Relaxed surfaces of Li8BiSb2 (Immm)

Miller indices refer to the conventional cell with roughly a = 4.6 Å, b = 6.8 Å, c = 13.8 Å. A slab's termination, or an adsorbate's site, needn't be the most stable one. Unless it was free, the lattice is the bulk crystal's, which may come from another functional.

A (110) slab with N added as an adsorbate (2 Bi, 16 Li, 1 N and 4 Sb atoms), relaxed in RPBE with the first 12 atoms held:
23
Lattice="8.1232 0 0 -3.9308 7.1088 0 0 0 22.1457" pbc="T T F"
Li 6.061 1.067 6.542
Li 3.184 1.138 6.886
Li -0.583 3.759 6.911
Li 3.491 5.73 7.389
Sb 4.857 3.284 7.724
Bi 0.547 1.214 7.852
Sb 0.705 6.022 7.863
Li 2.061 3.594 8.771
Li -2.028 5.812 8.835
Li 6.154 0.853 9.22
Li 3.443 1.174 9.768
Li -0.778 3.345 9.878
Li 1.074 5.725 10.717
Li 0.418 0.931 10.833
Li 4.667 3.568 10.839
Sb -1.735 5.804 11.544
Bi 1.84 3.217 11.903
Sb 5.857 0.99 11.999
N 5.253 4.533 12.649
Li 3.566 5.639 12.639
Li 3.188 0.835 12.783
Li -1.126 3.428 12.846
Li 4.412 3.107 13.454

A (110) slab with N added as an adsorbate (2 Bi, 16 Li, 1 N and 4 Sb atoms), relaxed in RPBE with the first 12 atoms held:
23
Lattice="8.1232 0 0 -3.9308 7.1088 0 0 0 22.1457" pbc="T T F"
Li 6.061 1.067 6.542
Li 3.184 1.138 6.886
Li -0.583 3.759 6.911
Li 3.491 5.73 7.389
Sb 4.857 3.284 7.724
Bi 0.547 1.214 7.852
Sb 0.705 6.022 7.863
Li 2.061 3.594 8.771
Li -2.028 5.812 8.835
Li 6.154 0.853 9.22
Li 3.443 1.174 9.768
Li -0.778 3.345 9.878
Li 4.371 4.022 10.297
Li 0.483 0.563 10.771
Li 0.675 5.812 10.804
Sb 5.945 0.899 11.927
Sb -2.042 5.398 11.88
Bi 2.028 3.673 11.975
N 1.734 5.956 12.668
Li -0.594 3.148 12.819
Li 4.632 3.105 12.922
Li 3.617 5.938 13.055
Li 0.028 6.436 13.326

A (110) slab with N added as an adsorbate (2 Bi, 16 Li, 1 N and 4 Sb atoms), relaxed in RPBE with the first 12 atoms held:
23
Lattice="8.1232 0 0 -3.9308 7.1088 0 0 0 22.1457" pbc="T T F"
Li 6.061 1.067 6.542
Li 3.184 1.138 6.886
Li -0.583 3.759 6.911
Li 3.491 5.73 7.389
Sb 4.857 3.284 7.724
Bi 0.547 1.214 7.852
Sb 0.705 6.022 7.863
Li 2.061 3.594 8.771
Li -2.028 5.812 8.835
Li 6.154 0.853 9.22
Li 3.443 1.174 9.768
Li -0.778 3.345 9.878
Li 4.542 3.847 10.357
Li 0.66 1.138 10.658
Li 0.555 5.797 10.774
N 6.957 1.364 11.181
Li 3.378 6.423 11.628
Sb -1.99 5.534 11.785
Bi 2.174 3.401 11.858
Sb 5.168 1.29 12.177
Li -0.704 2.888 12.442
Li 2.507 0.766 12.932
Li 4.545 3.913 13.276

A (110) slab (2 Bi, 16 Li and 4 Sb atoms), relaxed in RPBE with the first 12 atoms held:
22
Lattice="8.1232 0 0 -3.9308 7.1088 0 0 0 22.1457" pbc="T T F"
Li 6.061 1.067 6.542
Li 3.184 1.138 6.886
Li -0.583 3.759 6.911
Li 3.491 5.73 7.389
Sb 4.857 3.284 7.724
Bi 0.547 1.214 7.852
Sb 0.705 6.022 7.863
Li 2.061 3.594 8.771
Li -2.028 5.812 8.835
Li 6.154 0.853 9.22
Li 3.443 1.174 9.768
Li -0.778 3.345 9.878
Li 4.639 3.672 10.428
Li 0.765 5.826 10.815
Li 0.607 0.93 10.874
Bi 2.122 3.318 11.799
Sb -1.966 5.618 11.784
Sb 5.928 1.245 11.921
Li 3.371 5.909 12.259
Li 3.249 0.771 12.74
Li -0.518 3.386 12.76
Li 4.733 3.463 13.103

A (013) slab with Bi3Li6Sb2 beyond the crystal's formula (8 Bi, 46 Li and 12 Sb atoms), relaxed in r2SCAN:
66
Lattice="9.1967 0 0 2.2992 12.1847 0 0 0 25.7859" pbc="T T F"
Li 2.301 11.004 7.664
Li 6.892 10.998 7.686
Bi 4.593 4.049 7.888
Li 9.202 3.799 8.076
Li 6.878 8.159 8.182
Li 2.276 0.321 8.337
Li 6.917 0.318 8.334
Li 2.317 8.207 8.332
Sb 4.605 9.746 8.758
Sb 9.186 9.74 8.773
Bi 2.16 5.466 8.99
Bi 7.039 5.459 8.969
Sb 9.194 1.316 9.277
Sb 4.597 1.375 9.261
Li 4.624 7.013 9.922
Li 2.252 2.783 10.027
Li 6.942 2.795 10.013
Li 9.161 7.219 10.101
Li 6.894 10.371 10.22
Li 2.295 10.761 10.174
Li 2.288 0.108 11.117
Li 6.896 0.162 11.095
Li 9.206 4.218 11.126
Li 4.588 4.26 11.147
Li 4.54 9.416 11.719
Li 9.246 9.507 11.792
Li 2.298 5.743 11.851
Li 6.902 5.721 11.853
Li 4.584 1.605 12.176
Li 9.204 1.56 12.172
Sb 2.295 3.013 12.879
Sb 6.895 2.979 12.858
Sb 4.602 6.833 12.907
Sb 9.2 6.868 12.928
Bi 2.322 10.992 12.93
Bi 6.874 11.04 12.856
Li 2.313 8.241 13.61
Li 6.89 8.287 13.614
Li 4.6 4.104 13.935
Li 9.192 4.126 13.933
Li 6.848 0.34 13.994
Li 2.358 0.431 14.067
Li 2.309 5.586 14.639
Li 6.888 5.629 14.66
Li 4.61 9.739 14.669
Li 9.198 9.685 14.691
Li 6.901 11.27 15.612
Li 2.303 11.66 15.566
Li 6.934 2.628 15.685
Li 4.645 7.063 15.759
Li 9.153 7.051 15.773
Li 2.274 2.834 15.864
Sb 2.301 8.472 16.524
Sb 6.9 8.53 16.509
Bi 4.737 4.38 16.796
Bi 9.056 4.388 16.817
Sb 2.293 0.1 17.028
Sb 6.908 0.107 17.013
Li 4.622 9.526 17.449
Li 4.581 1.64 17.454
Li 9.177 9.529 17.452
Li 9.216 1.688 17.604
Li 6.892 6.048 17.71
Bi 2.304 5.798 17.898
Li 2.304 11.034 18.1
Li 6.896 11.027 18.121

A (013) slab with Bi8Li6Sb4 beyond the crystal's formula (12 Bi, 38 Li and 12 Sb atoms), relaxed in r2SCAN:
62
Lattice="9.1967 0 0 2.2992 12.1847 0 0 0 24.1936" pbc="T T F"
Bi 2.325 2.865 6.819
Bi 7.286 10.285 6.817
Bi 2.133 10.525 7.048
Li 6.876 2.76 7.242
Li 4.564 6.846 7.495
Li 9.248 6.845 7.464
Bi 4.786 12.031 7.864
Sb 9.175 4.108 8.045
Sb 4.624 4.14 8.128
Bi 6.802 0.005 8.275
Sb 6.928 7.998 8.657
Sb 2.288 8.055 8.696
Li 9.387 1.59 9.178
Li 2.28 5.121 9.232
Li 6.925 5.204 9.218
Li 4.624 9.409 9.322
Li 4.399 1.682 9.35
Li 9.178 9.443 9.404
Li 9.216 6.829 10.445
Li 2.27 10.785 10.379
Li 6.925 10.823 10.436
Li 4.551 6.852 10.459
Li 9.198 3.93 10.924
Li 2.324 0.134 10.981
Li 4.596 3.982 10.987
Li 6.877 0.129 11.117
Li 2.283 8.287 11.606
Li 6.912 8.281 11.557
Sb 9.213 1.296 11.957
Sb 4.585 1.31 12.092
Bi 2.286 5.509 12.134
Bi 6.91 5.506 12.059
Sb 4.611 9.706 12.101
Sb 9.18 9.719 12.237
Li 2.285 2.734 12.637
Li 6.913 2.729 12.588
Li 2.319 10.887 13.076
Li 4.6 7.034 13.207
Li 6.873 10.882 13.212
Li 9.196 7.086 13.269
Li 4.646 4.164 13.735
Li 9.177 4.187 13.749
Li 2.272 0.193 13.758
Li 6.927 0.231 13.815
Li 9.215 1.573 14.789
Li 4.798 9.334 14.844
Li 4.572 1.606 14.872
Li 2.271 5.812 14.976
Li 6.917 5.895 14.961
Li 9.007 9.425 15.015
Sb 2.269 3.018 15.537
Sb 6.909 2.961 15.497
Bi 2.395 11.01 15.919
Sb 4.573 6.876 16.066
Sb 9.218 6.908 16.148
Bi 6.71 11.169 16.33
Li 4.632 4.17 16.698
Li 9.145 4.171 16.73
Li 2.321 8.255 16.952
Bi 7.064 0.491 17.146
Bi 1.91 0.731 17.376
Bi 6.872 8.151 17.375

A (013) slab with Li2 beyond the crystal's formula (3 Bi, 26 Li and 6 Sb atoms), relaxed in r2SCAN:
35
Lattice="4.5983 0 0 2.2992 12.1847 0 0 0 25.906" pbc="T T F"
Li 2.299 5.937 7.633
Li 4.598 9.779 7.688
Li 2.299 2.812 8.19
Li 2.299 11.389 8.382
Bi 4.598 4.443 8.844
Sb 2.299 8.585 8.817
Li 4.598 7.184 9.073
Sb 2.299 0.269 9.274
Li 4.598 1.75 9.925
Li 4.598 9.828 10.23
Li 2.299 5.781 10.268
Li 2.299 11.403 11.19
Li 2.299 2.952 11.271
Li 4.598 4.597 11.816
Li 2.299 8.336 11.781
Li 2.299 0.391 12.236
Sb 4.598 1.843 12.866
Sb 2.299 5.666 13.04
Bi 4.598 9.847 12.953
Li 4.598 7.118 13.67
Li 2.299 2.912 14.09
Li 2.299 11.357 14.125
Li 4.598 4.557 14.635
Li 2.299 8.291 14.716
Li 4.598 1.728 15.638
Li 4.598 9.866 15.676
Li 2.299 5.759 15.981
Sb 4.598 7.24 16.632
Li 2.299 0.325 16.833
Bi 2.299 3.066 17.062
Sb 2.299 11.109 17.089
Li 2.299 8.305 17.523
Li 4.598 4.697 17.716
Li 4.598 9.915 18.218
Li 4.598 1.572 18.272

A (013) slab with Li2 beyond the crystal's formula (6 Bi, 50 Li and 12 Sb atoms), relaxed in r2SCAN:
68
Lattice="9.1967 0 0 2.2992 12.1847 0 0 0 25.906" pbc="T T F"
Li 2.102 5.889 7.651
Li 7.074 5.89 7.654
Li 9.191 9.575 7.734
Li 2.304 2.75 8.179
Li 6.887 2.706 8.151
Li 2.448 11.204 8.291
Li 6.734 11.208 8.275
Li 4.594 7.221 8.548
Bi 4.607 4.414 8.78
Bi 9.178 4.34 8.924
Sb 2.234 8.45 8.935
Sb 6.952 8.458 8.946
Sb 6.886 0.109 9.187
Sb 2.298 0.296 9.434
Li 9.191 7.062 9.447
Li 4.648 1.701 9.938
Li 4.592 9.687 9.939
Li 9.132 1.652 9.958
Li 2.453 5.819 10.271
Li 6.726 5.851 10.278
Li 9.198 9.722 10.286
Li 2.366 11.282 11.135
Li 6.832 11.283 11.101
Li 2.262 2.868 11.163
Li 6.927 3.06 11.288
Li 4.575 4.562 11.8
Li 2.312 8.289 11.794
Li 6.887 8.297 11.811
Li 9.22 4.583 11.858
Li 6.893 0.383 12.132
Li 2.303 0.417 12.302
Sb 9.171 1.846 12.861
Sb 4.623 1.87 12.856
Bi 4.596 9.839 12.865
Sb 2.325 5.663 13.045
Bi 9.199 9.855 13.041
Sb 6.872 5.639 13.05
Li 9.193 7.091 13.604
Li 4.603 7.126 13.774
Li 2.276 2.926 14.048
Li 6.921 2.947 14.106
Li 2.287 11.404 14.112
Li 6.908 11.397 14.095
Li 4.569 4.449 14.618
Li 9.234 4.641 14.743
Li 2.232 8.412 14.771
Li 6.963 8.411 14.805
Li 4.77 1.658 15.628
Li 9.043 1.69 15.635
Li 4.597 9.971 15.62
Li 2.364 5.857 15.948
Li 6.847 5.808 15.968
Li 9.203 10.006 15.967
Li 2.305 0.447 16.459
Sb 9.198 7.213 16.472
Sb 4.61 7.399 16.719
Bi 2.317 3.169 16.982
Sb 2.365 11.244 16.971
Sb 6.843 11.236 16.96
Bi 6.889 3.095 17.126
Li 6.902 0.288 17.358
Li 2.15 8.49 17.615
Li 7.061 8.485 17.631
Li 9.191 4.759 17.727
Li 4.608 4.803 17.755
Li 4.604 10.118 18.172
Li 4.422 1.619 18.252
Li 9.394 1.62 18.255

A (013) slab with Li2 beyond the crystal's formula (6 Bi, 50 Li and 12 Sb atoms), relaxed in r2SCAN:
68
Lattice="9.1967 0 0 2.2992 12.1847 0 0 0 25.906" pbc="T T F"
Li 2.295 5.758 7.605
Li 4.623 9.81 7.693
Li 9.168 9.813 7.676
Li 2.309 2.654 8.132
Li 6.89 2.838 8.155
Li 6.9 11.447 8.299
Li 2.294 11.31 8.382
Li 4.691 7.093 8.675
Li 9.108 7.103 8.69
Sb 2.297 8.487 8.729
Bi 4.494 4.332 8.942
Bi 9.303 4.342 8.932
Sb 6.898 8.683 8.93
Sb 6.906 0.235 9.244
Sb 2.287 0.169 9.292
Li 4.593 1.656 10.029
Li 9.196 1.689 9.954
Li 6.898 5.794 10.04
Li 4.535 9.653 10.229
Li 9.255 9.707 10.212
Li 2.297 5.889 10.279
Li 6.883 11.108 11.044
Li 2.297 3.053 11.152
Li 2.31 11.39 11.228
Li 6.893 3.037 11.262
Li 4.576 4.633 11.82
Li 9.217 4.597 11.848
Li 2.295 8.319 11.774
Li 6.9 8.267 11.8
Li 2.347 0.408 12.19
Li 6.851 0.4 12.166
Sb 9.196 1.8 12.84
Sb 4.6 1.871 12.922
Bi 9.22 9.851 12.947
Sb 6.896 5.638 12.984
Bi 4.575 9.843 12.959
Sb 2.3 5.709 13.066
Li 4.645 7.109 13.74
Li 9.149 7.101 13.716
Li 2.279 2.912 14.058
Li 6.92 2.876 14.086
Li 2.303 11.375 14.132
Li 6.895 11.427 14.106
Li 4.603 4.472 14.644
Li 2.288 8.304 14.678
Li 9.199 4.456 14.754
Li 6.912 8.586 14.862
Li 9.199 1.62 15.627
Li 4.54 9.987 15.694
Li 9.26 10.041 15.677
Li 4.598 1.715 15.866
Li 6.903 5.853 15.877
Li 2.299 5.82 15.952
Sb 9.209 7.34 16.614
Sb 4.59 7.274 16.662
Bi 2.193 3.167 16.974
Bi 7.002 3.177 16.964
Sb 6.897 11.01 16.976
Li 2.388 0.406 17.216
Li 6.805 0.415 17.231
Sb 2.301 11.206 17.177
Li 2.305 8.383 17.524
Li 6.895 8.247 17.607
Li 4.606 4.671 17.751
Li 9.187 4.855 17.774
Li 4.627 9.88 18.23
Li 9.172 9.884 18.213
Li 9.201 1.751 18.301

A (013) slab with Bi3Li6Sb2 beyond the crystal's formula (5 Bi, 22 Li and 6 Sb atoms), relaxed in r2SCAN:
33
Lattice="4.5983 0 0 2.2992 12.1847 0 0 0 25.7859" pbc="T T F"
Li 2.299 11.02 7.675
Bi 4.598 3.936 7.797
Li 2.299 8.18 8.121
Li 2.299 0.31 8.371
Sb 4.598 9.738 8.736
Bi 2.299 5.475 9.039
Sb 4.598 1.33 9.309
Li 2.299 2.777 10.102
Li 4.598 7.233 10.053
Li 2.299 10.453 10.207
Li 4.598 4.241 11.114
Li 2.299 0.123 11.18
Li 4.598 9.493 11.798
Li 2.299 5.66 11.926
Li 4.598 1.595 12.265
Sb 2.299 2.988 12.927
Sb 4.598 6.859 12.859
Bi 2.299 11.016 12.893
Li 2.299 8.252 13.521
Li 4.598 4.187 13.86
Li 2.299 0.354 13.988
Li 4.598 9.724 14.606
Li 2.299 5.606 14.672
Li 2.299 11.578 15.579
Li 2.299 2.614 15.733
Li 4.598 7.07 15.684
Sb 2.299 8.517 16.477
Bi 4.598 4.371 16.747
Sb 2.299 0.109 17.05
Li 4.598 9.537 17.415
Li 4.598 1.667 17.665
Bi 2.299 5.911 17.989
Li 2.299 11.011 18.111

A (013) slab with Bi3Li6Sb2 beyond the crystal's formula (8 Bi, 46 Li and 12 Sb atoms), relaxed in r2SCAN:
66
Lattice="4.5983 0 0 0 24.3693 0 0 0 25.7859" pbc="T T F"
Bi 0 3.951 7.743
Li 2.299 11.171 7.661
Li 2.299 0.002 8.144
Li 2.299 8.33 8.133
Li 2.299 16.214 8.103
Li 0 20.469 8.063
Li 0 12.628 8.351
Sb 0 9.826 8.711
Bi 0 17.713 9.019
Bi 2.299 5.535 9.051
Sb 2.299 21.758 9.144
Sb 0 1.379 9.174
Sb 2.299 13.642 9.286
Li 2.299 19.093 9.909
Li 0 22.997 9.883
Li 0 15.052 9.991
Li 2.299 2.728 10.054
Li 0 7.367 10.054
Li 2.299 10.823 10.157
Li 0 20.381 10.827
Li 2.299 16.378 10.961
Li 2.299 24.344 11.022
Li 0 4.252 11.129
Li 0 12.448 11.104
Li 0 9.577 11.756
Li 0 17.753 11.883
Li 2.299 21.705 11.915
Li 0 1.565 12.007
Li 2.299 5.644 11.971
Li 2.299 13.771 12.219
Sb 0 6.884 12.811
Sb 2.299 2.946 12.892
Bi 2.299 11.016 12.893
Sb 2.299 19.085 12.894
Bi 0 23.2 12.893
Sb 0 15.148 12.975
Li 2.299 8.26 13.567
Li 2.299 16.387 13.815
Li 0 20.466 13.779
Li 2.299 0.326 13.871
Li 0 4.278 13.903
Li 0 12.454 14.03
Li 0 9.583 14.682
Li 0 17.78 14.657
Li 2.299 5.654 14.825
Li 2.299 22.057 14.764
Li 0 1.65 14.959
Li 2.299 11.208 15.629
Li 0 14.664 15.732
Li 2.299 19.303 15.732
Li 0 6.979 15.795
Li 2.299 2.938 15.876
Li 0 23.403 15.903
Sb 2.299 8.389 16.5
Sb 2.299 0.273 16.642
Sb 0 20.652 16.612
Bi 2.299 16.497 16.735
Bi 0 4.318 16.767
Sb 0 12.205 17.075
Li 0 9.404 17.435
Li 2.299 22.029 17.642
Li 0 1.562 17.723
Li 2.299 5.817 17.682
Li 2.299 13.701 17.653
Bi 0 18.081 18.043
Li 2.299 10.86 18.125

A (013) slab with Bi3Li4Sb2 beyond the crystal's formula (5 Bi, 20 Li and 6 Sb atoms), relaxed in r2SCAN:
31
Lattice="4.5983 0 0 2.2992 12.1847 0 0 0 24.1936" pbc="T T F"
Bi 2.299 10.556 7.019
Li 2.299 3 7.205
Li 4.598 6.724 7.338
Bi 2.299 0.117 8.1
Sb 4.598 4.13 8.199
Sb 2.299 8.014 8.501
Li 4.598 9.452 9.217
Li 2.299 5.001 9.289
Li 4.598 1.711 9.396
Li 4.598 6.65 10.191
Li 2.299 10.848 10.354
Li 4.598 3.936 11.036
Li 2.299 0.197 11.061
Li 2.299 8.247 11.4
Sb 4.598 9.719 12.031
Bi 2.299 5.508 12.097
Sb 4.598 1.297 12.163
Li 2.299 2.769 12.793
Li 2.299 10.819 13.132
Li 4.598 7.079 13.157
Li 2.299 0.168 13.84
Li 4.598 4.366 14.002
Li 4.598 9.305 14.798
Li 2.299 6.015 14.904
Li 4.598 1.564 14.976
Sb 2.299 3.001 15.692
Sb 4.598 6.886 15.995
Bi 2.299 10.899 16.094
Li 4.598 4.292 16.856
Li 2.299 8.016 16.988
Bi 2.299 0.46 17.174

A (013) slab with BiLi6Sb4 beyond the crystal's formula (6 Bi, 46 Li and 14 Sb atoms), relaxed in r2SCAN:
66
Lattice="9.1967 0 0 2.2992 12.1847 0 0 0 25.7859" pbc="T T F"
Li 2.292 10.977 7.754
Sb 4.595 4.096 7.953
Li 6.854 8.166 7.97
Li 9.199 3.822 8.099
Li 2.277 0.405 8.173
Li 6.897 0.406 8.157
Li 6.888 11.047 8.232
Li 2.322 8.212 8.399
Sb 9.184 9.732 8.874
Sb 4.591 9.757 8.868
Bi 2.203 5.45 9.019
Bi 6.998 5.493 8.952
Sb 9.179 1.297 9.2
Sb 4.59 1.496 9.245
Li 6.974 2.789 10.033
Li 4.614 7.04 9.953
Li 2.202 2.753 10.051
Li 9.208 7.21 10.12
Li 2.286 10.789 10.261
Li 6.881 9.45 10.484
Li 8.987 12.101 10.838
Li 4.774 12.075 10.871
Li 4.569 4.268 11.092
Li 9.211 4.244 11.215
Li 6.889 5.721 11.831
Li 2.314 5.727 11.897
Li 4.434 9.436 11.872
Li 9.325 9.496 11.939
Li 9.196 1.494 12.065
Li 4.588 1.631 12.143
Bi 6.88 11.031 12.761
Sb 2.275 3.014 12.884
Sb 6.91 3.008 12.873
Sb 4.623 6.833 12.902
Sb 9.184 6.839 12.913
Bi 2.316 11.001 13.025
Li 2.31 8.216 13.642
Li 6.898 8.353 13.721
Li 6.769 0.351 13.847
Li 2.463 0.411 13.914
Li 4.583 4.12 13.889
Li 9.205 4.126 13.955
Li 6.883 5.602 14.571
Li 2.329 5.578 14.694
Li 9.406 9.93 14.948
Li 4.422 9.956 14.915
Li 9.214 0.397 15.302
Li 6.91 11.243 15.525
Li 6.887 2.637 15.666
Li 4.696 7.094 15.734
Li 2.284 2.807 15.833
Li 9.121 7.058 15.753
Sb 2.308 8.351 16.541
Sb 6.916 8.55 16.585
Bi 4.694 4.397 16.767
Bi 9.096 4.354 16.833
Sb 2.307 0.09 16.918
Sb 6.91 0.115 16.912
Li 4.576 1.635 17.387
Li 4.621 9.442 17.613
Li 9.198 9.441 17.629
Li 2.309 10.984 17.554
Li 6.895 6.025 17.687
Li 9.241 1.681 17.816
Sb 2.302 5.75 17.833
Li 6.905 11.054 18.032

A (013) slab with Bi8Li6Sb4 beyond the crystal's formula (12 Bi, 38 Li and 12 Sb atoms), relaxed in r2SCAN:
62
Lattice="4.5983 0 0 0 24.3693 0 0 0 24.1936" pbc="T T F"
Bi 2.299 10.152 6.778
Bi 2.299 2.516 6.947
Bi 0 15.252 6.961
Li 0 6.72 7.352
Li 2.299 19.547 7.444
Li 0 22.903 7.438
Bi 0 12.025 7.731
Sb 0 4.053 8.144
Sb 2.299 16.724 8.108
Bi 2.299 24.279 8.329
Sb 2.299 7.814 8.563
Sb 0 20.471 8.688
Li 0 9.358 9.093
Li 2.299 13.973 9.113
Li 2.299 5.093 9.329
Li 0 17.822 9.315
Li 0 1.399 9.368
Li 2.299 21.701 9.522
Li 2.299 10.822 10.221
Li 0 6.923 10.408
Li 2.299 19.177 10.406
Li 0 23.021 10.596
Li 0 12.369 10.784
Li 0 3.882 11.031
Li 2.299 16.226 10.98
Li 2.299 0.22 11.214
Li 2.299 8.255 11.414
Li 0 20.473 11.601
Sb 0 9.679 11.894
Sb 2.299 13.482 11.856
Bi 2.299 5.508 12.097
Bi 0 17.693 12.097
Sb 0 1.337 12.3
Sb 2.299 21.903 12.337
Li 0 14.913 12.593
Li 2.299 2.76 12.78
Li 2.299 10.795 12.979
Li 0 7.134 13.162
Li 2.299 19.159 13.214
Li 0 23.016 13.41
Li 0 12.365 13.598
Li 0 4.092 13.786
Li 2.299 16.208 13.787
Li 2.299 0.194 13.973
Li 2.299 13.684 14.672
Li 0 9.616 14.825
Li 2.299 5.923 14.864
Li 0 17.563 14.878
Li 0 1.657 15.101
Li 2.299 21.412 15.081
Sb 0 14.914 15.506
Sb 2.299 3.201 15.63
Bi 2.299 11.107 15.864
Sb 0 6.962 16.049
Sb 2.299 18.661 16.085
Bi 0 23.36 16.462
Li 2.299 15.838 16.75
Li 0 4.295 16.842
Li 0 12.482 16.755
Bi 2.299 8.5 17.247
Bi 0 20.134 17.232
Bi 2.299 0.864 17.415

A (013) slab with BiLi6Sb4 beyond the crystal's formula (6 Bi, 46 Li and 14 Sb atoms), relaxed in r2SCAN:
66
Lattice="4.5983 0 0 0 24.3693 0 0 0 25.7859" pbc="T T F"
Li 2.299 11.131 7.661
Sb 0 4.026 7.798
Li 2.299 16.145 8.049
Li 0 20.282 8.006
Li 2.299 0.41 8.097
Li 2.299 8.296 8.131
Li 0 12.604 8.327
Li 0 23.196 8.269
Sb 0 9.801 8.715
Sb 2.299 21.923 8.897
Bi 0 17.657 8.951
Bi 2.299 5.516 9.072
Sb 0 1.492 9.169
Sb 2.299 13.601 9.277
Li 2.299 19.231 9.949
Li 0 15.04 9.973
Li 2.299 2.755 10.135
Li 0 7.367 10.085
Li 2.299 10.789 10.159
Li 0 21.581 10.515
Li 2.299 24.097 10.842
Li 2.299 16.457 10.948
Li 0 12.433 11.08
Li 0 4.269 11.264
Li 0 9.571 11.777
Li 0 17.927 11.764
Li 2.299 5.666 11.998
Li 0 1.57 12.081
Li 2.299 21.651 12.063
Li 2.299 13.78 12.19
Sb 0 6.875 12.846
Sb 2.299 2.999 12.897
Bi 2.299 11.016 12.893
Sb 0 15.157 12.94
Sb 2.299 19.032 12.889
Bi 0 23.2 12.893
Li 2.299 8.251 13.596
Li 2.299 0.38 13.723
Li 0 20.461 13.704
Li 2.299 16.365 13.788
Li 0 4.105 14.022
Li 0 12.461 14.009
Li 0 17.762 14.522
Li 0 9.598 14.706
Li 2.299 5.575 14.838
Li 2.299 22.303 14.944
Li 0 0.45 15.271
Li 2.299 11.243 15.627
Li 0 14.664 15.701
Li 2.299 19.277 15.651
Li 2.299 2.801 15.837
Li 0 6.992 15.813
Sb 2.299 8.431 16.509
Sb 0 20.539 16.617
Bi 2.299 16.515 16.713
Bi 0 4.374 16.835
Sb 2.299 0.108 16.889
Sb 0 12.23 17.071
Li 0 9.427 17.459
Li 0 23.205 17.517
Li 2.299 5.887 17.737
Li 2.299 13.735 17.655
Li 2.299 21.621 17.689
Li 0 1.75 17.78
Sb 0 18.005 17.988
Li 2.299 10.9 18.125

A (013) slab with BiLi4Sb4 beyond the crystal's formula (3 Bi, 20 Li and 8 Sb atoms), relaxed in r2SCAN:
31
Lattice="4.5983 0 0 2.2992 12.1847 0 0 0 24.1936" pbc="T T F"
Sb 2.299 10.527 7.131
Li 2.299 3.002 7.193
Li 4.599 6.736 7.343
Bi 2.299 0.062 8.098
Sb 4.598 4.129 8.188
Sb 2.3 8.037 8.53
Li 4.599 9.448 9.237
Li 2.299 4.954 9.304
Li 4.598 1.723 9.393
Li 4.599 6.644 10.208
Li 2.3 10.841 10.35
Li 4.597 3.942 11.033
Li 2.299 0.18 11.07
Li 2.299 8.25 11.441
Sb 4.598 9.714 12.05
Sb 4.598 1.302 12.144
Bi 2.299 5.508 12.097
Li 2.299 2.766 12.752
Li 2.299 10.836 13.124
Li 4.599 7.074 13.161
Li 2.299 0.175 13.843
Li 4.598 4.372 13.985
Li 4.598 9.292 14.8
Li 2.299 6.062 14.889
Li 4.598 1.568 14.956
Sb 2.299 2.978 15.664
Sb 4.598 6.887 16.006
Bi 2.299 10.954 16.095
Li 4.598 4.28 16.851
Li 2.3 8.014 17.001
Sb 2.299 0.489 17.063

A (110) slab with H added as an adsorbate (2 Bi, 1 H, 16 Li and 4 Sb atoms), relaxed in RPBE with the first 12 atoms held:
23
Lattice="8.1232 0 0 -3.9308 7.1088 0 0 0 22.1457" pbc="T T F"
Li 6.061 1.067 6.542
Li 3.184 1.138 6.886
Li -0.583 3.759 6.911
Li 3.491 5.73 7.389
Sb 4.857 3.284 7.724
Bi 0.547 1.214 7.852
Sb 0.705 6.022 7.863
Li 2.061 3.594 8.771
Li -2.028 5.812 8.835
Li 6.154 0.853 9.22
Li 3.443 1.174 9.768
Li -0.778 3.345 9.878
Li 4.429 4.05 10.275
Li 0.673 0.911 10.842
Li 0.766 5.739 10.808
Sb -1.954 5.603 11.743
Bi 2.165 3.277 11.771
Sb 5.979 1.196 12.106
Li 3.421 5.816 12.246
Li 3.19 0.767 12.721
Li -0.44 3.497 12.723
Li 4.752 3.474 13.03
H 6.833 0.216 13.294

A (110) slab with H added as an adsorbate (2 Bi, 1 H, 16 Li and 4 Sb atoms), relaxed in RPBE with the first 12 atoms held:
23
Lattice="8.1232 0 0 -3.9308 7.1088 0 0 0 22.1457" pbc="T T F"
Li 6.061 1.067 6.542
Li 3.184 1.138 6.886
Li -0.583 3.759 6.911
Li 3.491 5.73 7.389
Sb 4.857 3.284 7.724
Bi 0.547 1.214 7.852
Sb 0.705 6.022 7.863
Li 2.061 3.594 8.771
Li -2.028 5.812 8.835
Li 6.154 0.853 9.22
Li 3.443 1.174 9.768
Li -0.778 3.345 9.878
Li 4.62 3.577 10.465
Li 0.774 5.83 10.814
Li 0.505 1.085 10.995
Bi 2.067 3.368 11.811
Sb -2.031 5.694 11.78
Sb 5.887 1.256 11.922
Li 3.24 5.931 12.231
Li 3.218 0.895 12.669
Li -0.537 3.29 12.771
Li 4.649 3.414 13.114
H -1.829 4.822 13.332

A (110) slab with H added as an adsorbate (2 Bi, 1 H, 16 Li and 4 Sb atoms), relaxed in RPBE with the first 12 atoms held:
23
Lattice="8.1232 0 0 -3.9308 7.1088 0 0 0 22.1457" pbc="T T F"
Li 6.061 1.067 6.542
Li 3.184 1.138 6.886
Li -0.583 3.759 6.911
Li 3.491 5.73 7.389
Sb 4.857 3.284 7.724
Bi 0.547 1.214 7.852
Sb 0.705 6.022 7.863
Li 2.061 3.594 8.771
Li -2.028 5.812 8.835
Li 6.154 0.853 9.22
Li 3.443 1.174 9.768
Li -0.778 3.345 9.878
Li 4.597 3.644 10.456
Li 0.838 5.876 10.797
Li 0.546 1.001 10.856
Bi 2.05 3.361 11.801
Sb 5.933 1.247 11.914
Sb -1.924 5.547 11.941
Li 3.256 5.917 12.314
H -3.122 6.818 12.366
Li 3.275 0.859 12.687
Li -0.454 3.133 12.959
Li 4.677 3.389 13.088

A (110) slab with OH added as an adsorbate (2 Bi, 1 H, 16 Li, 1 O and 4 Sb atoms), relaxed in RPBE with the first 12 atoms held:
24
Lattice="8.1232 0 0 -3.9308 7.1088 0 0 0 22.1457" pbc="T T F"
Li 6.061 1.067 6.542
Li 3.184 1.138 6.886
Li -0.583 3.759 6.911
Li 3.491 5.73 7.389
Sb 4.857 3.284 7.724
Bi 0.547 1.214 7.852
Sb 0.705 6.022 7.863
Li 2.061 3.594 8.771
Li -2.028 5.812 8.835
Li 6.154 0.853 9.22
Li 3.443 1.174 9.768
Li -0.778 3.345 9.878
Li 4.74 3.614 10.451
Li 0.814 5.828 10.672
Li 0.699 0.899 10.805
Bi 2.413 3.269 12.044
Sb -1.418 5.019 12.01
Sb 4.839 1.23 12.112
Li 4.042 5.788 12.205
O 0.052 0.548 12.647
Li -0.333 2.515 12.75
H 7.26 0.537 13.003
Li 1.952 0.453 13.145
Li 4.959 3.487 13.531
